Relaxed structures from a DFT study of Ti substituting for Si at the coincidence interface of C54 TiSi2(001) with Si-terminated 3C-SiC(111)

They can include metastable forms and reference structures, such as a clean host or a free molecule. Learned potentials proposed many of the starting structures, and made any amorphous part.

A slab (C28Si69Ti22, net moment 1 μB), relaxed in r2SCAN with the first 23 atoms held:
119
Lattice="7.1153 4.1324 0 -7.1577 4.1324 0 0 0 36.32" pbc="T T F"
Si 2.013 2.316 14.02
Si -1.06 2.913 13.993
Si 0.956 5.28 13.977
Si -2.12 5.855 14.02
Si -0.066 8.226 14.012
Si -4.133 3.515 14.056
Si 4.022 4.667 14.057
C -3.802 5.279 14.547
C 0.277 1.771 14.618
C -0.731 4.649 14.614
C -2.76 2.281 14.693
C 5.426 3.492 14.686
C 2.333 4.121 14.692
C 1.263 7.054 14.693
Ti -1.344 1.059 16.422
Si 0.933 2.021 16.514
Si -1.376 4.418 16.481
Ti 0.907 5.341 16.52
Si -3.173 2.805 16.6
Si 2.775 3.618 16.587
Si -6.112 3.726 16.58
Si -1.448 6.82 16.588
Ti -3.806 5.271 16.728
Si 2.006 2.319 6.502
Si -1.057 2.916 6.505
Si -4.112 3.499 6.5
Si 4.035 4.677 6.502
Si 0.969 5.273 6.504
Si -2.089 5.854 6.5
Si -0.063 8.227 6.504
C 0.304 1.733 7.104
C -2.753 2.316 7.103
C 5.397 3.494 7.098
C 2.332 4.092 7.1
C -0.728 4.682 7.11
C -3.79 5.272 7.102
C 1.302 7.046 7.101
Si 0.304 1.729 9.001
Si -2.756 2.318 8.999
Si 5.394 3.498 8.995
Si 2.331 4.09 8.998
Si -0.733 4.682 9.003
Si -3.791 5.273 8.999
Si 1.302 7.044 9
C -1.395 1.134 9.617
C 3.695 2.912 9.617
C 0.629 3.503 9.615
C -2.432 4.092 9.619
C -5.487 4.682 9.622
C 2.664 5.857 9.62
C -0.396 6.454 9.615
Si -1.398 1.135 11.506
Si 3.695 2.909 11.511
Si 0.625 3.494 11.5
Si -2.439 4.093 11.512
Si -5.484 4.684 11.516
Si 2.671 5.859 11.511
Si -0.405 6.46 11.501
C 1.986 2.336 12.121
C -1.083 2.905 12.113
C -4.131 3.482 12.143
C 0.964 5.272 12.117
C -2.089 5.87 12.121
C -0.07 8.229 12.126
C 4.029 4.672 12.152
Ti -0.23 3.203 18.56
Si -0.167 0.466 18.717
Si -2.612 1.712 18.679
Ti -4.899 3.179 18.683
Ti 4.453 3.221 18.676
Si 2.185 4.675 18.694
Si -0.288 5.94 18.739
Si 2.099 1.779 18.83
Si -2.561 4.632 18.831
Si -0.263 1.814 20.809
Ti -2.599 3.166 20.849
Si -0.191 4.58 20.812
Ti 2.146 3.234 20.858
Si -4.973 4.567 20.866
Si 4.589 4.58 20.859
Si 2.082 5.949 20.859
Si -2.637 5.973 20.863
Ti -0.246 7.335 20.863
Ti 0.968 1.142 22.979
Si -1.367 2.547 22.983
Si 3.365 2.527 22.97
Si -3.82 3.863 22.98
Si 0.924 3.872 23
Si 5.69 3.868 22.986
Ti -1.418 5.258 22.972
Ti 3.337 5.272 22.975
Si 0.98 6.658 22.992
Ti -1.4 1.138 25.103
Si -3.756 2.528 25.121
Si 0.985 2.533 25.125
Si -6.205 3.866 25.111
Si -1.476 3.879 25.139
Si 3.322 3.868 25.072
Ti -3.807 5.27 25.088
Ti 0.931 5.273 25.139
Si -1.386 6.642 25.107
Si -0.156 0.493 27.227
Ti 4.546 3.206 27.183
Si 2.208 4.555 27.202
Si -2.603 1.753 27.277
Si 2.196 1.812 27.262
Ti -4.997 3.181 27.275
Ti -0.225 3.236 27.286
Si -2.646 4.61 27.255
Si -0.308 5.964 27.355
Si -0.224 1.776 29.336
Si 2.234 5.752 29.29
Ti -2.536 3.091 29.384
Ti 2.145 3.218 29.376
Si -4.642 4.756 29.388
Ti -2.272 5.942 29.414
Ti 0.102 7.46 29.422
Si 4.661 4.46 29.467
Si -0.102 4.646 29.631

A slab (C28Si69Ti22, net moment 1 μB), relaxed in r2SCAN with the first 23 atoms held:
119
Lattice="7.1153 4.1324 0 -7.1577 4.1324 0 0 0 36.32" pbc="T T F"
Si 2.013 2.316 14.02
Si -1.06 2.913 13.993
Si 0.956 5.28 13.977
Si -2.12 5.855 14.02
Si -0.066 8.226 14.012
Si -4.133 3.515 14.056
Si 4.022 4.667 14.057
C -3.802 5.279 14.547
C 0.277 1.771 14.618
C -0.731 4.649 14.614
C -2.76 2.281 14.693
C 5.426 3.492 14.686
C 2.333 4.121 14.692
C 1.263 7.054 14.693
Ti -1.344 1.059 16.422
Si 0.933 2.021 16.514
Si -1.376 4.418 16.481
Ti 0.907 5.341 16.52
Si -3.173 2.805 16.6
Si 2.775 3.618 16.587
Si -6.112 3.726 16.58
Si -1.448 6.82 16.588
Ti -3.806 5.271 16.728
Si 2.006 2.318 6.502
Si -1.057 2.916 6.505
Si -4.112 3.499 6.5
Si 4.035 4.677 6.502
Si 0.969 5.273 6.504
Si -2.089 5.854 6.5
Si -0.063 8.226 6.504
C 0.304 1.733 7.103
C -2.753 2.316 7.103
C 5.397 3.494 7.098
C 2.332 4.092 7.1
C -0.728 4.682 7.11
C -3.79 5.271 7.102
C 1.302 7.046 7.101
Si 0.304 1.729 9.001
Si -2.756 2.318 8.999
Si 5.394 3.498 8.995
Si 2.331 4.09 8.998
Si -0.733 4.682 9.003
Si -3.792 5.273 8.999
Si 1.302 7.044 9
C -1.395 1.134 9.617
C 3.695 2.912 9.617
C 0.629 3.503 9.615
C -2.433 4.091 9.619
C -5.487 4.682 9.622
C 2.664 5.857 9.62
C -0.396 6.454 9.614
Si -1.398 1.134 11.507
Si 3.695 2.909 11.511
Si 0.625 3.494 11.501
Si -2.439 4.093 11.512
Si -5.484 4.684 11.516
Si 2.671 5.859 11.512
Si -0.405 6.46 11.501
C 1.986 2.336 12.121
C -1.083 2.905 12.113
C -4.131 3.482 12.143
C 0.964 5.272 12.117
C -2.089 5.87 12.121
C -0.07 8.229 12.126
C 4.029 4.672 12.152
Ti -0.23 3.203 18.556
Si -0.167 0.467 18.717
Si -2.61 1.714 18.679
Ti -4.9 3.178 18.684
Ti 4.454 3.22 18.677
Si 2.184 4.673 18.694
Si -0.291 5.937 18.737
Si 2.099 1.778 18.829
Si -2.562 4.631 18.83
Si -0.262 1.817 20.802
Ti -2.603 3.169 20.849
Si -0.188 4.578 20.808
Ti 2.147 3.23 20.859
Si -4.973 4.565 20.864
Si 4.576 4.583 20.858
Si 2.084 5.946 20.863
Si -2.637 5.971 20.864
Ti -0.244 7.333 20.856
Ti 0.967 1.137 22.969
Si -1.363 2.545 22.971
Si 3.366 2.516 22.981
Si -3.825 3.876 22.992
Si 0.917 3.862 22.993
Si 5.681 3.865 22.962
Ti -1.415 5.252 22.964
Ti 3.332 5.27 22.986
Si 0.991 6.666 22.986
Ti -1.409 1.128 25.072
Si -3.765 2.53 25.133
Si 0.977 2.512 25.137
Si -6.225 3.885 25.134
Si -1.449 3.864 25.126
Si 3.295 3.868 25.087
Ti -3.796 5.268 25.135
Ti 0.946 5.271 25.13
Si -1.388 6.652 25.088
Si -0.271 0.426 27.233
Si -2.581 1.759 27.224
Ti 4.464 3.086 27.189
Si 2.163 4.584 27.236
Si 2.087 1.784 27.289
Ti -4.973 3.23 27.343
Ti -0.218 3.201 27.314
Si -2.593 4.55 27.294
Si -0.267 6.006 27.257
Ti 2.616 3.244 29.329
Si 5.171 4.526 29.253
Si 2.659 5.766 29.309
Ti 0.529 1.363 29.409
Ti -2.22 3.01 29.362
Si -4.069 4.855 29.434
Ti -1.655 5.77 29.39
Si 0.578 6.95 29.355
Si 0.165 3.933 29.846

A slab (C28Si69Ti22, net moment 0.9 μB), relaxed in r2SCAN with the first 23 atoms held:
119
Lattice="7.1153 4.1324 0 -7.1577 4.1324 0 0 0 36.32" pbc="T T F"
Si 2.013 2.316 14.02
Si -1.06 2.913 13.993
Si 0.956 5.28 13.977
Si -2.12 5.855 14.02
Si -0.066 8.226 14.012
Si -4.133 3.515 14.056
Si 4.022 4.667 14.057
C -3.802 5.279 14.547
C 0.277 1.771 14.618
C -0.731 4.649 14.614
C -2.76 2.281 14.693
C 5.426 3.492 14.686
C 2.333 4.121 14.692
C 1.263 7.054 14.693
Ti -1.344 1.059 16.422
Si 0.933 2.021 16.514
Si -1.376 4.418 16.481
Ti 0.907 5.341 16.52
Si -3.173 2.805 16.6
Si 2.775 3.618 16.587
Si -6.112 3.726 16.58
Si -1.448 6.82 16.588
Ti -3.806 5.271 16.728
Ti 0.324 1.724 4.779
Si 2.018 2.322 6.454
Si -1.068 2.921 6.472
Si -4.135 3.514 6.51
Si 4.045 4.687 6.523
Si 0.971 5.253 6.513
Si -2.093 5.858 6.519
Si -0.066 8.203 6.471
C 0.299 1.726 7.134
C -2.768 2.332 7.098
C 5.393 3.492 7.108
C 2.347 4.091 7.105
C -0.731 4.683 7.111
C -3.788 5.275 7.114
C 1.296 7.027 7.105
Si 0.306 1.727 8.985
Si -2.759 2.323 8.998
Si 5.393 3.499 9.001
Si 2.335 4.09 9.001
Si -0.733 4.68 9.003
Si -3.792 5.274 9.005
Si 1.3 7.04 9.003
C -1.396 1.138 9.615
C 3.696 2.912 9.624
C 0.631 3.502 9.614
C -2.432 4.092 9.623
C -5.487 4.679 9.624
C 2.664 5.857 9.624
C -0.398 6.453 9.618
Si -1.398 1.136 11.504
Si 3.694 2.909 11.513
Si 0.626 3.494 11.498
Si -2.438 4.092 11.513
Si -5.485 4.683 11.515
Si 2.671 5.859 11.512
Si -0.405 6.46 11.502
C 1.986 2.335 12.124
C -1.083 2.905 12.115
C -4.131 3.482 12.147
C 0.964 5.272 12.12
C -2.089 5.869 12.124
C -0.071 8.23 12.127
C 4.03 4.672 12.155
Ti -0.231 3.202 18.56
Si -0.168 0.466 18.718
Si -2.611 1.712 18.68
Ti -4.9 3.178 18.684
Ti 4.453 3.221 18.677
Si 2.185 4.676 18.695
Si -0.288 5.942 18.738
Si 2.098 1.775 18.828
Si -2.561 4.631 18.83
Si -0.263 1.814 20.806
Ti -2.6 3.167 20.85
Si -0.194 4.581 20.807
Ti 2.147 3.23 20.852
Si -4.97 4.565 20.864
Si 4.58 4.58 20.864
Si 2.082 5.948 20.863
Si -2.64 5.971 20.863
Ti -0.247 7.335 20.864
Ti 0.968 1.139 22.967
Si -1.37 2.532 22.986
Si 3.365 2.523 22.973
Si -3.82 3.865 22.985
Si 0.915 3.867 22.976
Si 5.685 3.871 22.99
Ti -1.418 5.256 22.964
Ti 3.331 5.269 22.988
Si 0.983 6.674 22.992
Ti -1.382 1.124 25.128
Si -3.755 2.529 25.128
Si 0.976 2.534 25.101
Si -6.213 3.875 25.135
Si -1.445 3.87 25.11
Si 3.312 3.873 25.093
Ti -3.803 5.266 25.107
Ti 0.94 5.268 25.107
Si -1.381 6.647 25.109
Si 2.038 1.776 27.224
Ti 4.462 3.146 27.201
Si 2.116 4.568 27.209
Si -2.583 1.766 27.251
Ti -4.923 3.236 27.305
Ti -0.241 3.225 27.268
Si -2.551 4.633 27.255
Si -0.211 6.04 27.252
Si -0.147 0.419 27.366
Si -4.107 4.998 29.215
Ti -2.449 3.125 29.349
Ti 2.268 3.206 29.348
Si 2.47 5.721 29.268
Ti -1.693 6.051 29.304
Si 4.724 4.6 29.401
Si -0.082 1.833 29.485
Si -0.013 4.21 29.752

A slab (C28Si69Ti22, net moment 7 μB), relaxed in r2SCAN with the first 23 atoms held:
119
Lattice="7.1153 4.1324 0 -7.1577 4.1324 0 0 0 36.32" pbc="T T F"
Si 2.013 2.316 14.02
Si -1.06 2.913 13.993
Si 0.956 5.28 13.977
Si -2.12 5.855 14.02
Si -0.066 8.226 14.012
Si -4.133 3.515 14.056
Si 4.022 4.667 14.057
C -3.802 5.279 14.547
C 0.277 1.771 14.618
C -0.731 4.649 14.614
C -2.76 2.281 14.693
C 5.426 3.492 14.686
C 2.333 4.121 14.692
C 1.263 7.054 14.693
Ti -1.344 1.059 16.422
Si 0.933 2.021 16.514
Si -1.376 4.418 16.481
Ti 0.907 5.341 16.52
Si -3.173 2.805 16.6
Si 2.775 3.618 16.587
Si -6.112 3.726 16.58
Si -1.448 6.82 16.588
Ti -3.806 5.271 16.728
Si 2.005 2.319 6.498
Si -1.055 2.909 6.499
Si -4.116 3.5 6.498
Si 4.033 4.681 6.498
Si 0.971 5.271 6.499
Si -2.091 5.861 6.495
Si -0.061 8.222 6.5
C 0.308 1.728 7.106
C -2.754 2.319 7.104
C 5.396 3.499 7.101
C 2.334 4.09 7.103
C -0.729 4.681 7.102
C -3.789 5.272 7.103
C 1.302 7.042 7.105
Si 0.305 1.727 9.002
Si -2.756 2.319 9
Si 5.393 3.5 8.996
Si 2.332 4.089 8.999
Si -0.733 4.682 8.998
Si -3.791 5.273 8.999
Si 1.302 7.042 9.002
C -1.395 1.136 9.617
C 3.696 2.912 9.618
C 0.629 3.503 9.613
C -2.432 4.092 9.618
C -5.486 4.681 9.623
C 2.664 5.856 9.621
C -0.397 6.454 9.614
Si -1.398 1.135 11.507
Si 3.695 2.909 11.511
Si 0.625 3.495 11.5
Si -2.438 4.093 11.511
Si -5.484 4.683 11.517
Si 2.671 5.859 11.512
Si -0.405 6.46 11.5
C 1.986 2.336 12.121
C -1.083 2.905 12.113
C -4.131 3.482 12.143
C 0.964 5.272 12.117
C -2.089 5.87 12.121
C -0.07 8.229 12.125
C 4.029 4.672 12.152
Ti -0.23 3.202 18.557
Si -0.167 0.466 18.717
Si -2.609 1.714 18.679
Ti -4.9 3.177 18.684
Ti 4.455 3.22 18.677
Si 2.184 4.673 18.694
Si -0.29 5.937 18.738
Si 2.1 1.778 18.829
Si -2.561 4.631 18.83
Si -0.261 1.816 20.803
Ti -2.602 3.169 20.85
Si -0.187 4.577 20.809
Ti 2.148 3.229 20.859
Si -4.972 4.565 20.864
Si 4.577 4.583 20.859
Si 2.085 5.945 20.864
Si -2.637 5.971 20.864
Ti -0.244 7.332 20.856
Ti 0.967 1.137 22.969
Si -1.362 2.545 22.972
Si 3.367 2.516 22.982
Si -3.825 3.875 22.992
Si 0.917 3.862 22.994
Si 5.682 3.865 22.963
Ti -1.414 5.251 22.964
Ti 3.333 5.27 22.987
Si 0.992 6.665 22.986
Ti -1.408 1.128 25.073
Si -3.764 2.53 25.134
Si 0.978 2.511 25.138
Si -6.225 3.884 25.135
Si -1.448 3.864 25.127
Si 3.296 3.867 25.088
Ti -3.795 5.267 25.136
Ti 0.947 5.27 25.132
Si -1.387 6.651 25.089
Si -0.27 0.425 27.234
Si -2.581 1.757 27.225
Ti 4.466 3.085 27.19
Si 2.164 4.583 27.238
Si 2.089 1.783 27.29
Ti -4.973 3.228 27.343
Ti -0.218 3.199 27.315
Si -2.593 4.548 27.294
Si -0.266 6.005 27.258
Ti 2.619 3.242 29.33
Si 5.176 4.522 29.254
Si 2.657 5.766 29.312
Ti 0.532 1.362 29.41
Ti -2.219 3.007 29.363
Si -4.069 4.851 29.436
Ti -1.655 5.766 29.391
Si 0.577 6.95 29.357
Si 0.168 3.933 29.847

A slab (C28Si69Ti22, net moment 7.2 μB), relaxed in r2SCAN with the first 23 atoms held:
119
Lattice="7.1153 4.1324 0 -7.1577 4.1324 0 0 0 36.32" pbc="T T F"
Si 2.013 2.316 14.02
Si -1.06 2.913 13.993
Si 0.956 5.28 13.977
Si -2.12 5.855 14.02
Si -0.066 8.226 14.012
Si -4.133 3.515 14.056
Si 4.022 4.667 14.057
C -3.802 5.279 14.547
C 0.277 1.771 14.618
C -0.731 4.649 14.614
C -2.76 2.281 14.693
C 5.426 3.492 14.686
C 2.333 4.121 14.692
C 1.263 7.054 14.693
Ti -1.344 1.059 16.422
Si 0.933 2.021 16.514
Si -1.376 4.418 16.481
Ti 0.907 5.341 16.52
Si -3.173 2.805 16.6
Si 2.775 3.618 16.587
Si -6.112 3.726 16.58
Si -1.448 6.82 16.588
Ti -3.806 5.271 16.728
Si 2.005 2.319 6.498
Si -1.055 2.909 6.499
Si -4.116 3.501 6.498
Si 4.033 4.681 6.497
Si 0.972 5.272 6.499
Si -2.091 5.862 6.495
Si -0.061 8.222 6.5
C 0.308 1.728 7.106
C -2.754 2.319 7.104
C 5.396 3.499 7.101
C 2.334 4.09 7.103
C -0.729 4.681 7.101
C -3.789 5.272 7.103
C 1.302 7.042 7.105
Si 0.305 1.727 9.002
Si -2.756 2.319 8.999
Si 5.393 3.5 8.996
Si 2.332 4.089 8.999
Si -0.733 4.682 8.997
Si -3.791 5.273 8.999
Si 1.302 7.042 9.002
C -1.395 1.136 9.617
C 3.696 2.912 9.618
C 0.629 3.503 9.613
C -2.432 4.092 9.618
C -5.486 4.681 9.623
C 2.665 5.856 9.621
C -0.397 6.454 9.614
Si -1.398 1.135 11.507
Si 3.695 2.909 11.511
Si 0.625 3.495 11.499
Si -2.438 4.093 11.511
Si -5.484 4.683 11.517
Si 2.671 5.859 11.512
Si -0.405 6.46 11.5
C 1.986 2.336 12.121
C -1.083 2.905 12.113
C -4.13 3.482 12.143
C 0.964 5.272 12.117
C -2.089 5.87 12.121
C -0.07 8.229 12.125
C 4.029 4.672 12.152
Ti -0.23 3.205 18.56
Si -0.166 0.469 18.717
Si -2.612 1.714 18.68
Ti -4.898 3.181 18.683
Ti 4.454 3.224 18.675
Si 2.186 4.677 18.694
Si -0.287 5.942 18.74
Si 2.1 1.782 18.829
Si -2.56 4.635 18.831
Si -0.262 1.818 20.809
Ti -2.599 3.17 20.849
Si -0.19 4.584 20.812
Ti 2.146 3.238 20.858
Si -4.973 4.57 20.865
Si 4.589 4.584 20.859
Si -2.636 5.977 20.863
Si 2.083 5.952 20.859
Ti -0.245 7.338 20.863
Ti 0.97 1.147 22.979
Si 3.366 2.532 22.97
Si -1.365 2.551 22.982
Si -3.819 3.868 22.979
Si 0.925 3.876 23
Si 5.691 3.873 22.986
Ti -1.417 5.262 22.971
Ti 3.339 5.277 22.975
Si 0.981 6.663 22.991
Ti -1.398 1.144 25.103
Si -3.754 2.534 25.12
Si 0.987 2.539 25.124
Si -6.204 3.872 25.111
Si -1.474 3.884 25.138
Si 3.324 3.873 25.072
Ti -3.805 5.276 25.088
Ti 0.933 5.279 25.139
Si -1.384 6.647 25.106
Si -0.154 0.5 27.227
Ti 4.549 3.212 27.181
Si 2.209 4.562 27.202
Si -2.602 1.758 27.277
Si 2.2 1.819 27.264
Ti -4.996 3.187 27.273
Ti -0.224 3.242 27.285
Si -2.644 4.615 27.254
Si -0.306 5.971 27.353
Si -0.219 1.783 29.336
Si 2.238 5.76 29.289
Ti -2.532 3.097 29.384
Ti 2.147 3.225 29.378
Si -4.644 4.761 29.389
Ti -2.27 5.946 29.411
Ti 0.103 7.465 29.421
Si 4.664 4.468 29.465
Si -0.099 4.652 29.632
